Relaxed structures: amorphous SiO2/HfO2 with an oxide layer of 50% Ac and 50% Y

Each slab has the added oxide between SiO2 below and HfO2 above. Learned potentials melted, quenched and relaxed it. DFT then relaxed only its middle, for up to 12 steps.

A slab (Ac4Hf24O108Si24Y4), relaxed in r2SCAN:
164
Lattice="10.5 0 0 0 10.5 0 0 0 30" pbc="T T F"
O 1.223 1.496 5.505
O 0.797 4.043 5.498
O 8.543 4.627 5.474
O 10.306 6.548 5.496
O 5.775 4.204 5.735
O 3.434 2.932 5.789
O 0.224 9.252 5.834
Si 10.056 5 5.978
Si 1.808 2.898 6.114
Si 1.114 0.074 6.286
Si 7.151 4.893 6.298
O 6.842 6.506 6.33
O 2.092 7.518 6.326
O 2.669 10.062 6.34
Si 0.482 7.724 6.378
O 4.549 8.046 6.636
Si 4.738 3.371 6.692
Si 3.081 8.616 6.974
Si 5.918 7.465 7.267
O 5.706 2.26 7.462
O 10.038 4.964 7.61
O 0.391 0.531 7.655
O 7.397 4.171 7.745
O 6.677 8.809 7.749
O 8.363 1.619 7.84
O 1.788 3.089 7.752
O 4.088 4.281 7.888
O 0.072 7.45 7.954
Si 7.131 2.637 8.229
Si 9.507 0.617 8.462
O 2.691 8.867 8.539
Si 2.647 4.184 8.624
O 1.87 5.605 8.614
Si 0.286 5.98 8.634
O 5.611 6.534 8.559
O 8.942 9.605 8.567
Si 7.537 9.067 9.095
O 6.766 2.598 9.791
O 7.565 7.69 9.928
O 9.756 1.146 9.951
Si 6.378 6.577 9.992
Si 2.86 9.626 9.961
O 6.826 10.161 10.029
O 4.237 0.005 10.06
O 10.263 5.967 10.137
O 2.78 3.645 10.161
O 1.611 0.054 10.303
O 7.182 5.334 10.619
O 5.162 6.914 10.971
Si 5.572 10.428 10.997
Si 0.387 0.842 11.059
O 2.985 8.497 11.146
Si 6.419 2.705 11.366
O 0.881 2.321 11.477
Si 2.013 3.446 11.582
Si 0.131 5.922 11.719
O 5.951 1.224 11.859
O 5.361 3.736 11.948
Si 4.35 7.956 11.854
O 1.318 4.844 11.998
O 7.83 3.235 12.076
Si 7.675 4.887 12.089
O 5.312 9.251 12.097
O 10.378 0.002 12.305
O 9.25 5.32 12.388
O 0.487 7.281 12.43
O 2.932 2.923 12.849
O 3.949 7.199 13.178
O 6.989 5.338 13.484
Y 0.862 9.071 13.492
Y 5.068 3.953 14.117
O 2.222 0.406 14.153
Si 2.441 2.053 14.197
O 1.068 2.748 14.745
Ac 8.859 4.224 14.786
Si 4.059 7.227 14.804
O 3.778 2.136 15.139
O 6.787 3.057 15.182
O 2.662 8.049 15.194
O 9.998 8.614 15.167
O 4.242 5.702 15.261
O 5.193 8.307 15.287
Y 3.762 10.156 15.82
Ac 7.561 8.521 16.144
Ac 0.334 1.411 16.626
O 9.048 5.914 16.602
Ac 0.783 7.393 16.673
Y 7.073 1.804 16.93
O 8.697 0.109 16.986
O 8.995 3.176 16.987
O 1.934 10.061 17.041
O 5.691 10.468 16.953
Hf 8.86 4.727 18.348
O 0.835 3.154 18.503
O 6.851 3.402 18.506
O 0.047 8.581 18.623
O 7.304 8.704 18.58
O 0.289 5.799 18.748
O 3.773 8.766 18.68
O 3.736 0.763 18.844
O 3.762 3.508 18.821
O 7.169 5.911 18.758
O 3.684 5.996 18.834
O 0.22 0.623 18.955
O 7.214 0.797 19.009
Hf 5.45 10.024 19.044
Hf 2.077 9.987 19.089
Hf 8.94 10.028 19.136
Hf 5.405 4.73 19.208
Hf 2.054 4.62 19.256
O 9.036 3.33 20.002
Hf 0.271 2.183 20.293
Hf 0.138 7.283 20.31
Hf 7.276 7.349 20.278
Hf 3.738 7.427 20.278
Hf 3.758 2.127 20.356
Hf 7.275 2.273 20.356
O 1.931 8.484 20.434
O 5.54 8.527 20.459
O 8.939 8.588 20.573
O 5.515 3.359 20.681
O 8.97 6.066 20.729
O 2.013 0.801 20.75
O 5.433 0.794 20.761
O 8.989 0.871 20.789
O 1.991 3.335 20.763
O 1.937 6.024 20.785
O 5.48 6.043 20.768
O 0.22 1.958 22.438
O 3.726 1.955 22.433
O 7.231 1.955 22.433
O 0.229 7.21 22.447
O 3.736 7.21 22.439
O 7.23 7.208 22.442
O 0.227 4.684 22.636
O 3.73 4.681 22.624
O 7.229 4.68 22.633
O 0.225 9.93 22.639
O 3.726 9.929 22.632
O 7.23 9.927 22.634
Hf 1.976 0.547 22.922
Hf 5.478 0.543 22.916
Hf 8.976 0.547 22.922
Hf 1.98 5.8 22.923
Hf 5.48 5.799 22.921
Hf 8.977 5.8 22.929
Hf 0.226 3.212 24.023
Hf 3.728 3.212 24.015
Hf 7.227 3.207 24.019
Hf 0.227 8.463 24.032
Hf 3.729 8.461 24.026
Hf 7.228 8.46 24.029
O 1.976 1.92 24.39
O 5.479 1.916 24.385
O 8.974 1.917 24.396
O 1.981 4.36 24.445
O 5.475 4.358 24.445
O 1.986 7.168 24.397
O 5.479 7.165 24.398
O 8.977 7.167 24.404
O 5.477 9.609 24.449
O 8.975 4.359 24.453
O 1.977 9.611 24.453
O 8.975 9.611 24.457

A slab (Ac4Hf24O108Si24Y4), relaxed in r2SCAN:
164
Lattice="10.5 0 0 0 10.5 0 0 0 30" pbc="T T F"
O 4.267 8.167 5.404
O 4.216 2.88 5.532
O 5.078 5.465 5.457
O 3.462 0.288 5.647
O 9.48 2.924 5.844
O 1.594 2.156 5.926
O 6.843 3.628 5.896
O 1.657 8.867 6.043
Si 5.203 6.975 6.083
Si 3.172 1.799 6.203
Si 5.261 3.991 6.157
O 6.788 7.422 6.186
Si 3.259 9.254 6.154
O 10.28 0.239 6.279
O 8.656 5.58 6.367
O 9.494 8.159 6.415
Si 0.085 1.847 6.475
Si 8.335 3.964 6.471
Si 8.275 7.118 6.847
Si 0.212 9.227 6.766
O 4.516 6.729 7.523
O 3.715 9.208 7.725
O 3.427 1.845 7.814
O 4.916 3.97 7.77
O 0.013 2.103 8.077
O 8.313 3.641 8.052
O 0.502 9.185 8.385
O 8.092 7.309 8.467
Si 3.869 7.798 8.522
Si 4.4 2.756 8.743
Si 9.313 2.744 8.945
O 2.362 7.375 8.95
O 5.733 1.923 9.138
O 8.342 1.486 9.471
Si 1.054 8.206 9.525
Si 8.741 7.136 9.938
O 10.369 7.164 9.888
O 3.766 3.494 10.011
O 4.626 7.71 9.966
O 10.021 3.492 10.145
Si 6.932 1.694 10.213
O 8.391 5.769 10.727
O 1.201 9.257 10.765
O 8.132 8.353 10.88
O 6.46 0.481 11.207
O 7.145 2.996 11.17
O 3.937 1.311 11.457
Si 3.836 2.943 11.514
Si 4.243 7.777 11.543
O 4.532 9.307 11.94
Y 0.48 3.202 11.979
O 2.69 7.419 11.997
Si 5.081 0.298 12.076
Si 0.7 9.998 12.111
O 0.621 1.069 12.15
O 2.558 3.425 12.288
Si 8.479 5.521 12.34
O 5.026 3.399 12.532
O 5.068 6.768 12.512
Si 8.451 8.449 12.463
Si 6.645 3.504 12.622
O 9.739 9.413 12.671
O 6.998 5.067 12.819
O 9.454 4.413 12.963
O 8.852 6.969 12.987
O 1.688 9.456 13.322
Si 2.255 7.921 13.51
O 7.308 8.94 13.541
O 5.21 0.713 13.62
O 7.294 2.724 13.863
Si 4.614 6.565 14.094
O 1.156 7.161 14.387
O 3.644 7.886 14.381
Ac 3.261 2.26 14.502
O 0.973 3.411 14.486
O 3.869 5.253 14.59
Y 9.395 2.914 14.984
O 5.978 6.929 14.972
Si 6.899 8.313 15.038
Y 6.747 1.036 15.146
O 8.93 0.799 15.236
Ac 10.285 9.201 15.42
O 1.946 0.586 15.649
O 8.193 7.75 15.797
O 6.168 9.493 15.855
Ac 1.696 5.229 15.999
O 5.23 1.94 16.496
O 8.171 3.723 16.673
O 2.816 3.039 16.842
Y 7.234 5.805 16.776
O 0.047 2.916 17.009
O 10.394 6.439 17.194
Hf 1.43 1.466 17.281
O 5.278 5.025 17.318
O 0.237 10.217 17.509
Hf 4.568 3.217 17.966
Ac 4.824 10.009 17.955
O 6.31 7.41 18.34
Hf 9.206 3.197 18.444
O 2.933 1.02 18.586
O 2.992 5.002 18.636
O 8.344 1.265 18.722
O 8.18 5.1 18.751
O 3.495 8.025 18.752
Hf 9.826 6.452 19.033
O 8.936 8.355 18.976
Hf 4.686 6.282 19.052
O 5.549 1.799 19.177
Hf 9.773 10.264 19.234
O 0.373 1.66 19.375
O 0.111 4.457 19.444
O 5.385 4.355 19.711
O 6.164 9.834 19.922
O 0.944 6.828 20.098
Hf 7.236 8.175 20.205
Hf 7.042 1.186 20.302
Hf 1.927 4.866 20.289
O 0.904 9.765 20.267
Hf 2.062 1.127 20.39
Hf 2.334 8.287 20.382
Hf 7.093 4.911 20.489
O 8.083 3.058 20.672
O 5.944 6.654 20.675
O 2.774 3.027 20.775
O 3.306 6.439 20.866
O 8.519 6.511 20.867
O 3.337 10.046 20.893
O 8.475 10.119 20.884
O 2.006 1.281 22.505
O 7.256 1.278 22.506
O 2.006 4.779 22.507
O 7.254 4.781 22.507
O 2.006 8.281 22.505
O 7.256 8.276 22.505
O 4.534 1.281 22.706
O 9.786 1.277 22.705
O 4.534 4.783 22.705
O 9.784 4.775 22.706
O 4.535 8.281 22.703
O 9.785 8.278 22.703
Hf 3.424 3.031 22.99
Hf 8.673 3.026 22.991
Hf 3.423 6.532 22.99
Hf 8.674 6.527 22.99
Hf 3.423 10.03 22.99
Hf 8.674 10.029 22.99
Hf 0.762 1.276 24.093
Hf 6.009 1.279 24.093
Hf 0.76 4.775 24.093
Hf 6.009 4.78 24.094
Hf 0.759 8.276 24.091
Hf 6.011 8.279 24.092
O 2.057 3.028 24.463
O 4.863 3.033 24.518
O 7.304 3.028 24.462
O 10.116 3.026 24.518
O 2.058 6.53 24.464
O 4.866 6.533 24.517
O 7.308 6.532 24.465
O 10.117 6.527 24.515
O 2.057 10.028 24.463
O 4.865 10.029 24.517
O 7.306 10.031 24.462
O 10.116 10.027 24.517

A slab (Ac4Hf24O108Si24Y4), relaxed in r2SCAN:
164
Lattice="10.5 0 0 0 10.5 0 0 0 30" pbc="T T F"
O 6.141 0.869 5.422
O 4.824 8.987 5.543
O 6.362 3.542 5.649
O 5.346 5.989 5.6
O 8.602 1.873 5.709
O 3.577 0.885 6.042
Si 7.016 2.098 6.049
Si 4.957 0.007 6.15
O 0.947 1.643 6.183
O 10.083 3.88 6.172
O 9.335 6.486 6.233
Si 5.143 7.518 6.21
O 1.465 5.712 6.276
Si 9.977 2.309 6.518
Si 5.979 4.816 6.579
Si 10.425 5.354 6.728
O 6.708 7.78 6.69
O 1.809 9.721 6.835
Si 2.174 0.802 6.863
Si 7.979 6.825 7.108
O 3.753 7.246 7.073
O 7.331 5.355 7.298
Si 2.366 6.455 7.427
O 6.782 2.084 7.662
O 5.356 10.391 7.748
O 5.014 4.557 7.859
O 1.222 7.476 7.972
O 9.706 1.882 8.064
Si 1.21 9.049 8.182
O 10.347 5.186 8.344
O 8.545 7.534 8.428
Si 6.513 0.741 8.519
O 2.41 1.189 8.459
O 10.334 9.829 8.457
O 7.905 10.429 8.537
O 2.702 5.34 8.554
Si 9.359 0.531 8.899
Si 4.13 4.897 9.175
O 2.016 9.445 9.566
Si 2.664 0.415 9.879
O 5.998 1.429 9.881
Si 10.278 4.842 9.967
Si 8.797 7.313 9.996
O 3.717 3.607 10.087
O 4.845 6.011 10.106
O 7.392 6.696 10.403
O 9.165 0.671 10.521
O 1.104 4.082 10.497
O 10.059 6.398 10.471
O 4.058 10.41 10.558
O 9.005 4.059 10.673
O 2.084 1.576 10.867
O 9.071 8.624 10.896
O 6.706 9.798 10.941
Si 2.388 3.202 11.028
Si 5.519 0.422 11.058
Si 6.097 6.154 11.127
Si 8.297 10.008 11.334
O 6.54 4.633 11.566
Si 8.131 4.227 12.085
O 5.737 7.145 12.341
O 5.444 1.102 12.484
O 2.871 3.476 12.518
O 8.355 10.074 12.912
O 7.748 2.973 13.035
Y 4.995 3.469 12.993
O 8.731 5.395 13.018
Ac 9.632 7.731 13.611
Si 5.835 6.916 13.985
O 5.599 5.313 14.123
O 0.743 10.245 14.091
Y 7.127 1.06 14.162
O 1.458 7.458 14.27
Ac 3.023 9.583 14.295
O 5.347 2.396 14.698
O 7.296 7.257 14.683
O 4.884 8.013 14.69
O 8.941 0.524 15.329
Ac 7.83 4.824 15.496
Si 10.4 10.216 15.458
O 10.047 8.684 15.846
O 6.032 0.048 15.905
O 3.3 1.025 16.123
O 3.239 6.257 16.076
O 10.115 5.986 16.177
Hf 1.389 7.105 16.193
O 7.325 2.478 16.314
O 2.186 8.976 16.472
O 0.474 0.702 16.639
Hf 5.219 1.794 16.607
Y 1.842 2.769 16.678
O 4.058 3.684 16.716
Y 6.063 8.467 16.682
O 5.828 5.744 16.801
Si 4.22 5.305 16.9
Hf 9.008 1.649 17.011
O 10.064 3.33 16.953
O 1.735 4.774 17.533
Hf 2.767 10.355 17.829
O 4.448 9.143 17.95
Hf 10.182 5.103 18.075
O 8.188 5.014 18.194
O 7.166 7.553 18.447
O 8.161 0.787 18.493
O 4.524 1.247 18.538
O 1.81 1.702 18.52
O 4.16 5.724 18.531
O 0.862 6.866 18.614
Hf 6.363 5.535 18.898
O 5.86 3.702 19.341
Hf 2.384 5.307 19.458
O 2.1 9.406 19.497
O 0.56 4.152 19.72
O 9.588 9.208 20.142
Hf 4.741 2.376 20.246
O 3.074 3.678 20.309
Hf 8.103 7.737 20.278
Hf 0.84 8.064 20.308
Hf 8.247 0.41 20.371
Hf 1.317 2.344 20.352
Ac 4.56 9.119 20.376
O 6.967 9.333 20.54
O 6.528 6.427 20.739
O 2.638 6.832 20.745
O 10.036 1.36 20.814
O 9.831 6.681 20.802
O 3.015 1.187 20.906
O 6.381 1.284 20.865
O 1.178 2.605 22.494
O 4.672 2.608 22.492
O 8.18 2.605 22.491
O 1.177 7.855 22.489
O 4.672 7.857 22.489
O 8.18 7.855 22.487
O 1.181 0.079 22.684
O 4.68 0.082 22.683
O 8.181 0.08 22.685
O 1.183 5.327 22.685
O 4.679 5.331 22.684
O 8.182 5.329 22.679
Hf 2.93 1.199 22.977
Hf 6.431 1.197 22.975
Hf 9.932 1.197 22.977
Hf 2.93 6.448 22.976
Hf 6.432 6.447 22.971
Hf 9.932 6.446 22.972
Hf 1.181 3.862 24.078
Hf 4.68 3.864 24.076
Hf 8.182 3.863 24.072
Hf 1.18 9.11 24.074
Hf 4.679 9.114 24.073
Hf 8.181 9.109 24.072
O 2.929 2.572 24.449
O 6.429 2.572 24.443
O 9.931 2.57 24.447
O 2.928 7.821 24.445
O 6.43 7.821 24.439
O 9.93 7.818 24.442
O 2.933 5.014 24.505
O 6.433 5.013 24.499
O 9.929 5.012 24.501
O 2.931 10.263 24.503
O 6.43 10.261 24.502
O 9.931 10.26 24.504

A slab (Ac4Hf24O108Si24Y4), relaxed in r2SCAN:
164
Lattice="10.5 0 0 0 10.5 0 0 0 30" pbc="T T F"
O 1.266 4.502 5.439
O 0.423 7.21 5.548
O 9.204 5.132 5.616
O 2.024 1.841 5.765
O 6.231 4.824 5.804
O 1.295 9.807 5.832
O 7.524 7.031 5.873
Si 0.225 5.643 6.004
O 9.134 9.117 5.987
O 6.347 9.361 5.954
O 3.734 3.728 6.148
Si 7.704 5.474 6.21
Si 2.143 3.384 6.268
Si 0.193 8.676 6.272
Si 7.675 8.526 6.434
O 3.873 10.435 6.356
Si 2.305 0.413 6.498
Si 4.957 4.532 6.832
Si 5.14 9.681 7.029
O 4.251 5.845 7.471
O 0.579 5.734 7.597
O 1.551 3.405 7.81
O 7.866 5.01 7.759
O 4.654 8.32 7.768
O 0.396 8.59 7.864
O 5.615 3.677 8.049
O 2.048 0.667 8.082
O 7.579 8.41 8.06
O 5.914 10.472 8.231
O 7.849 2.363 8.498
Si 7.139 3.821 8.578
Si 4.088 7.032 8.558
Si 1.022 4.642 8.722
O 2.556 7.418 8.909
Si 7.001 9.549 9.054
Si 1.189 8.236 9.212
O 8.28 10.461 9.431
Si 1.402 0.702 9.567
O 10.389 1.427 9.617
Si 8.731 1.483 9.625
O 10.065 4.745 9.562
O 5.157 6.692 9.782
O 2.126 4.674 9.906
O 1.345 9.632 10.033
O 7.981 6.63 10.056
O 0.152 7.279 10.057
O 6.911 4.121 10.151
Si 9.526 6.114 10.334
O 6.475 8.816 10.37
O 2.525 1.431 10.486
O 5.254 1.949 10.464
Si 6.523 7.194 10.587
O 8.005 1.99 11.045
Si 6.52 2.805 11.02
Si 3.852 1.853 11.329
Si 2.196 4.343 11.532
O 3.582 3.412 11.834
O 9.502 5.736 11.885
O 2.506 5.83 12.153
O 6.427 6.997 12.184
O 1.037 3.588 12.272
O 6.272 3.229 12.524
O 4.218 0.851 12.551
Si 9.603 5.771 13.488
Y 8.18 2.72 13.561
Si 2.141 6.238 13.692
O 2.001 0.616 13.823
Si 6.754 7.075 13.79
O 0.514 6.517 13.853
O 9.516 1.229 14.021
O 8.31 6.638 13.988
Si 3.583 0.67 14.083
Y 4.853 3.97 14.123
O 9.506 4.297 14.092
O 2.838 7.612 14.117
O 2.747 4.953 14.545
O 5.527 6.197 14.454
O 6.523 8.438 14.647
Ac 0.16 9.761 14.599
Ac 0.996 2.81 14.707
O 3.93 2.068 14.861
O 4.135 9.944 15.015
O 6.868 3.536 15.063
Hf 4.439 7.94 15.364
O 9.534 8.554 16.231
O 0.607 0.958 16.299
O 4.701 4.342 16.398
O 0.821 5.146 16.406
Hf 6.632 4.475 16.8
Hf 2.676 4.867 16.769
O 3.196 6.961 16.778
Y 7.507 8.576 16.914
O 7.684 6.271 17.079
O 5.415 7.86 17.119
O 2.282 2.917 17.231
Ac 4.373 1.616 17.602
Ac 0.357 7.098 17.729
O 6.593 2.807 17.843
Hf 0.782 1.584 18.176
O 9.648 2.799 18.429
O 6.359 10.349 18.369
O 2.455 0.422 18.63
O 9.802 0.182 18.693
O 6.003 5.258 18.722
O 2.82 5.461 18.715
Hf 4.462 6.836 18.663
Y 7.979 1.444 18.891
O 9.539 5.448 18.95
O 8.753 8.158 18.975
Hf 7.773 6.41 19.173
O 3.825 8.41 19.557
O 6.216 7.657 19.689
O 4.334 2.987 19.771
O 0.955 8.427 19.758
O 1.17 2.892 19.902
Hf 9.836 3.944 20.188
Hf 5.959 9.54 20.215
Hf 2.494 9.744 20.248
Hf 2.639 4.21 20.337
Hf 9.783 9.468 20.255
O 7.802 2.946 20.402
Hf 6.009 3.969 20.358
O 7.803 10.409 20.698
O 4.368 0.139 20.78
O 0.894 5.244 20.829
O 4.403 5.408 20.802
O 0.787 0.233 20.869
O 7.691 5.416 20.851
O 2.59 4.18 22.427
O 6.094 4.172 22.43
O 9.59 4.176 22.427
O 2.585 9.426 22.427
O 6.092 9.423 22.432
O 9.582 9.426 22.43
O 6.091 1.447 22.635
O 2.591 1.451 22.628
O 9.588 1.451 22.631
O 2.588 6.703 22.612
O 6.088 6.697 22.62
O 9.586 6.7 22.617
Hf 0.837 0.336 22.916
Hf 4.338 0.336 22.922
Hf 7.839 0.334 22.923
Hf 0.837 5.585 22.905
Hf 4.336 5.583 22.91
Hf 7.838 5.581 22.91
Hf 2.591 2.922 24.013
Hf 6.092 2.919 24.017
Hf 9.592 2.922 24.015
Hf 2.587 8.167 24.006
Hf 6.089 8.164 24.01
Hf 9.587 8.165 24.009
O 0.842 1.77 24.444
O 4.34 1.77 24.449
O 0.84 4.211 24.378
O 4.338 4.21 24.382
O 7.842 4.209 24.385
O 0.838 7.015 24.432
O 4.335 7.015 24.436
O 7.837 7.013 24.437
O 0.833 9.456 24.381
O 4.333 9.454 24.384
O 7.836 9.453 24.39
O 7.842 1.768 24.451

A slab (Ac4Hf24O108Si24Y4), relaxed in r2SCAN:
164
Lattice="10.5 0 0 0 10.5 0 0 0 30" pbc="T T F"
O 4.432 2.27 5.416
O 1.666 3.479 5.533
O 6.175 0.134 5.702
O 7.003 2.709 5.834
O 9.395 3.806 5.76
Si 5.783 1.675 6.143
Si 3.135 2.977 6.149
O 8.606 9.774 6.085
O 7.207 5.324 6.376
O 6.801 7.912 6.358
O 0.163 8.031 6.408
Si 0.353 3.848 6.484
Si 7.929 3.869 6.487
Si 7.053 9.508 6.528
O 0.58 0.2 6.642
O 3.737 4.37 6.714
Si 10.016 9.482 6.825
O 2.503 6.864 6.861
O 0.433 5.36 7.101
O 2.725 1.775 7.155
Si 6.63 6.561 7.263
Si 0.928 6.899 7.314
Si 3.577 5.791 7.46
Si 1.262 1.297 7.644
O 0.365 2.667 7.631
O 5.041 6.431 7.552
O 5.627 1.62 7.778
O 8.175 3.65 8.073
O 6.676 9.743 8.101
O 9.646 9.429 8.393
O 7.392 6.573 8.708
Si 6.426 0.661 8.835
O 2.892 5.455 8.892
O 0.65 7.372 8.869
O 1.536 0.612 9.073
O 7.923 1.244 9.098
Si 8.258 2.818 9.5
Si 10.122 8.39 9.534
O 5.352 0.621 10.072
Si 7.455 7.21 10.219
O 9.712 2.855 10.354
O 9.033 7.628 10.397
O 7.087 3.324 10.469
Si 3.11 5.537 10.49
O 6.519 8.464 10.471
Si 1.449 10.498 10.527
O 0.544 9.154 10.647
O 3.536 3.936 10.775
O 2.937 9.984 10.916
O 4.496 6.235 10.965
Si 4.307 0.352 11.269
O 1.836 5.996 11.306
O 7.096 6.174 11.45
O 0.681 0.952 11.551
Y 5.769 4.48 11.562
Si 0.037 2.441 11.715
O 3.662 1.694 11.911
O 1.408 3.241 12.185
Si 3.053 3.186 12.155
Y 5.594 7.858 12.286
O 5.026 10.034 12.427
Ac 1.274 7.704 12.759
O 9.479 2.404 12.935
O 4.006 3.873 13.27
O 3.745 7.615 13.541
O 9.655 7.614 13.86
O 6.986 8.578 13.907
Si 8.671 2.235 14.328
O 7.526 1.097 14.436
Y 5.647 0.014 14.471
O 7.89 3.646 14.646
Si 8.382 8.214 14.697
Si 3.425 7.795 15.142
O 1.796 7.731 15.183
O 9.653 1.778 15.566
O 1.451 4.642 15.625
O 3.867 9.329 15.552
O 8.937 9.496 15.57
O 4.527 1.429 15.693
O 8.106 7.09 15.832
Ac 4.175 4.224 15.877
O 4.167 6.736 16.086
Ac 10.494 6.42 16.211
Si 7.752 3.969 16.292
Hf 8.085 0.461 16.587
O 6.554 4.969 16.64
O 6.308 10.1 16.616
Y 0.66 3.045 16.666
O 9.288 4.319 16.7
O 7.27 2.515 16.963
Hf 4.079 0.131 17.119
O 2.787 2.864 17.213
Ac 6.599 7.425 17.727
O 2.404 0.569 18.403
O 4.443 8.998 18.432
O 8.134 0.824 18.6
O 8.675 8.857 18.574
O 4.965 3.552 18.747
O 1.338 6.237 18.711
O 8.769 6.227 18.742
O 4.996 1.079 18.765
O 4.61 6.281 18.797
O 1.356 8.745 18.757
O 0.928 3.145 19.025
Hf 6.723 2.405 19.052
Hf 3.251 2.451 19.076
Hf 3.082 7.589 19.124
O 8.712 3.242 19.232
Hf 10.151 7.747 19.312
Si 10.1 2.787 19.922
O 6.576 9.103 20.249
Hf 8.285 10.131 20.217
Hf 1.562 10.257 20.214
Hf 4.974 5.04 20.295
Hf 4.942 10.169 20.314
O 6.692 3.885 20.444
O 3.095 3.97 20.427
Hf 1.403 5.052 20.384
Hf 8.344 5.134 20.362
O 10.216 1.31 20.576
O 3.163 9.073 20.605
O 10.174 9.265 20.64
O 6.67 1.146 20.742
O 6.67 6.323 20.748
O 3.102 1.179 20.778
O 3.009 6.454 20.81
O 10.192 6.463 20.859
O 10.191 3.982 21.007
O 1.402 0.035 22.439
O 4.903 0.039 22.439
O 8.41 0.035 22.44
O 1.401 5.285 22.44
O 4.9 5.288 22.438
O 8.409 5.286 22.44
O 1.401 2.563 22.635
O 4.898 2.566 22.632
O 8.399 2.563 22.637
O 1.398 7.813 22.639
O 4.898 7.815 22.635
O 8.395 7.812 22.638
Hf 10.15 1.45 22.923
Hf 3.149 1.452 22.922
Hf 6.648 1.453 22.924
Hf 3.147 6.702 22.924
Hf 6.646 6.702 22.925
Hf 10.147 6.7 22.925
Hf 1.401 4.037 24.024
Hf 4.899 4.037 24.023
Hf 8.402 4.037 24.024
Hf 1.399 9.287 24.025
Hf 4.899 9.288 24.024
Hf 8.399 9.286 24.024
O 3.148 0.082 24.395
O 6.651 0.082 24.394
O 10.151 0.08 24.397
O 3.151 2.891 24.449
O 6.647 2.892 24.448
O 10.15 2.891 24.447
O 3.149 5.333 24.397
O 6.65 5.331 24.394
O 10.151 5.331 24.399
O 3.149 8.142 24.45
O 10.146 8.14 24.449
O 6.645 8.141 24.452

A slab (Ac4Hf24O108Si24Y4), relaxed in r2SCAN:
164
Lattice="10.5 0 0 0 10.5 0 0 0 30" pbc="T T F"
O 7.487 4.775 5.428
O 4.785 4.361 5.537
O 6.222 2.207 5.7
O 2.153 3.563 5.897
O 9.976 4.324 5.861
O 9.567 6.902 5.893
Si 6.265 3.812 5.986
O 1.538 8.068 6.113
O 0.274 1.742 6.187
Si 8.825 5.439 6.191
O 9.984 9.557 6.282
O 6.051 10.086 6.26
O 8.296 1.01 6.354
Si 0.625 3.317 6.431
Si 3.409 4.463 6.42
O 2.889 5.972 6.442
O 4.306 8.141 6.517
Si 10.488 8.053 6.631
Si 6.728 1.001 6.684
Si 9.77 0.587 6.774
Si 2.859 7.511 6.882
Si 5.507 8.925 7.263
O 6.395 3.799 7.607
O 8.242 5.737 7.677
O 6.797 7.999 7.701
O 0.604 3.731 7.986
O 3.838 4.085 7.954
O 6.477 1.127 8.312
O 0.049 7.833 8.283
O 9.853 0.628 8.381
Si 7.15 6.618 8.494
O 2.609 7.785 8.465
Si 5.287 4.387 8.616
O 4.895 9.647 8.582
O 5.663 5.964 8.682
Si 1.287 8.271 9.226
O 1.476 9.862 9.307
Si 5.853 0.138 9.419
Si 0.508 0.6 9.507
O 1.491 1.888 9.47
Si 0.895 3.395 9.559
O 7.584 7.113 9.972
O 5.496 3.76 10.095
O 6.979 9.761 10.199
O 4.926 0.964 10.413
O 1.81 4.462 10.373
O 10.097 3.196 10.562
O 1.017 7.744 10.702
O 10.15 0.552 10.887
Si 7.038 8.309 10.947
Si 9.829 1.993 11.634
O 5.542 7.992 11.565
Si 5.286 4.035 11.681
O 3.954 4.925 11.792
Si 4.425 1.139 11.918
O 2.839 1.404 11.904
Si 2.35 4.8 11.897
O 8.38 1.962 12.248
Si 1.629 7.761 12.2
O 7.959 8.308 12.239
O 3.081 8.486 12.203
O 5.18 2.53 12.464
O 6.435 4.734 12.544
O 1.806 6.178 12.524
Si 4.593 8.697 12.723
O 4.876 10.335 12.784
O 0.367 1.789 12.913
O 2.047 3.654 12.975
Si 1.978 2.039 13.164
O 0.724 8.482 13.304
Ac 9.142 9.944 13.549
Y 6.915 6.667 13.803
Y 7.338 3.04 13.862
O 4.946 8.007 14.132
O 8.353 4.922 14.437
O 2.577 1.409 14.472
O 8.345 8.01 14.741
O 7.875 1.052 14.814
O 0.309 5.626 15.332
Si 9.425 4.947 15.68
Ac 1.252 7.685 15.682
O 6.506 3.042 15.957
O 6.417 6.49 15.974
O 9.593 3.359 16.135
Ac 4.17 1.552 16.32
Hf 8.065 7.694 16.647
Hf 7.821 1.652 16.73
O 2.894 6.419 16.69
Y 4.706 7.726 16.692
O 9.868 8.747 16.749
O 2.236 2.875 16.761
O 9.737 0.808 17.05
O 8.782 5.766 16.975
O 3.25 9.78 17.015
O 6.547 8.882 17.114
Hf 0.456 2.466 17.355
O 6.282 0.8 17.573
Ac 6.671 4.703 18.02
Y 2.947 4.846 18.223
O 4.83 6.228 18.406
O 8.236 2.82 18.46
O 4.601 3.292 18.451
Hf 9.996 9.75 18.506
O 8.339 8.314 18.735
O 1.216 8.524 18.699
O 1.026 3.61 18.888
O 0.913 0.784 18.957
O 4.695 8.808 18.971
Hf 2.852 9.767 19.001
Hf 6.641 9.786 19.015
O 8.48 0.255 19.434
O 3.267 1.048 19.772
O 2.846 6.218 20.044
O 6.702 6.175 20.14
O 10.045 6.168 20.139
O 6.166 0.912 20.206
Hf 4.836 7.175 20.205
Hf 8.067 2.058 20.3
Hf 1.356 2.281 20.335
Hf 4.761 2.364 20.263
Hf 8.392 7.214 20.427
Hf 1.174 7.297 20.387
O 6.523 3.403 20.734
O 9.939 2.789 20.821
O 2.996 3.398 20.83
O 6.528 8.627 20.78
O 2.869 8.715 20.803
O 10.023 8.719 20.791
O 1.233 2.192 22.445
O 4.735 2.189 22.444
O 8.23 2.191 22.443
O 1.237 7.442 22.45
O 4.73 7.441 22.443
O 8.232 7.44 22.446
O 1.233 4.72 22.64
O 4.733 4.718 22.638
O 8.233 4.719 22.64
O 1.232 9.97 22.642
O 4.73 9.969 22.642
O 8.232 9.967 22.64
Hf 2.982 3.606 22.926
Hf 6.482 3.606 22.927
Hf 9.982 3.607 22.927
Hf 2.981 8.855 22.931
Hf 6.48 8.856 22.928
Hf 9.982 8.857 22.93
Hf 1.232 0.943 24.03
Hf 4.732 0.943 24.031
Hf 8.231 0.944 24.028
Hf 1.234 6.191 24.032
Hf 4.733 6.192 24.028
Hf 8.233 6.192 24.031
O 2.983 2.238 24.402
O 6.482 2.24 24.404
O 9.979 2.239 24.401
O 2.986 7.487 24.408
O 6.48 7.489 24.402
O 9.981 7.488 24.406
O 2.984 5.045 24.453
O 6.483 5.047 24.452
O 9.983 5.047 24.454
O 2.98 10.296 24.457
O 6.482 10.297 24.453
O 9.981 10.298 24.455
